Relaxed crystal structures

CuGeSiP3 (Cc), relaxed in r2SCAN:
{"group": "Cc", "cell": {"a": 6.446, "b": 11.247, "c": 6.457, "beta": 108.84}, "sites": [["Cu", "4a", 0, 0.0844, 0], ["Si", "4a", 0.0163, 0.4187, 0.0066], ["Ge", "4a", -0.0052, 0.7509, 0.0033], ["P", "4a", 0.3703, 0.0778, 0.1315], ["P", "4a", 0.3791, 0.421, 0.1315], ["P", "4a", 0.3822, 0.7516, 0.117]]}

ErTiP (P4/nmm), relaxed in r2SCAN:
{"group": "P4/nmm", "origin": 2, "cell": {"a": 3.844, "c": 7.444}, "sites": [["Er", "2c", 0.25, 0.25, 0.3541], ["Ti", "2a", 0.75, 0.25, 0], ["P", "2c", 0.25, 0.25, 0.7606]]}

ScTiP (P4/nmm), no spin, relaxed in r2SCAN:
{"group": "P4/nmm", "origin": 2, "cell": {"a": 3.753, "c": 7.079}, "sites": [["Sc", "2c", 0.25, 0.25, 0.3556], ["Ti", "2a", 0.75, 0.25, 0], ["P", "2c", 0.25, 0.25, 0.7431]]}

Sr3Ni2Cu4P6 (Immm), relaxed in r2SCAN:
{"group": "Immm", "cell": {"a": 3.971, "b": 10.603, "c": 11.939}, "sites": [["Sr", "2a", 0, 0, 0], ["Sr", "4i", 0, 0, 0.3144], ["Ni", "4h", 0, 0.2231, 0.5], ["Cu", "8l", 0, 0.2621, 0.1602], ["P", "4g", 0, 0.3922, 0], ["P", "8l", 0, 0.3483, 0.3442]]}

Sr3Ni2Cu4P6 (I4/mmm), relaxed in r2SCAN:
{"group": "I4/mmm", "cell": {"a": 4.065, "c": 29.379}, "sites": [["Sr", "2a", 0, 0, 0], ["Sr", "4e", 0, 0, 0.3321], ["Ni", "4d", 0, 0.5, 0.25], ["Cu", "8g", 0, 0.5, 0.0837], ["P", "4e", 0, 0, 0.4599], ["P", "4e", 0, 0, 0.1275], ["P", "4e", 0, 0, 0.2136]]}

Sr3Ni2Cu4P6 (I4/mmm), relaxed in r2SCAN:
{"group": "I4/mmm", "cell": {"a": 3.982, "c": 32.235}, "sites": [["Sr", "2a", 0, 0, 0], ["Sr", "4e", 0, 0, 0.3363], ["Ni", "4d", 0, 0.5, 0.25], ["Cu", "8g", 0, 0.5, 0.078], ["P", "4e", 0, 0, 0.4646], ["P", "4e", 0, 0, 0.1164], ["P", "4e", 0, 0, 0.2181]]}
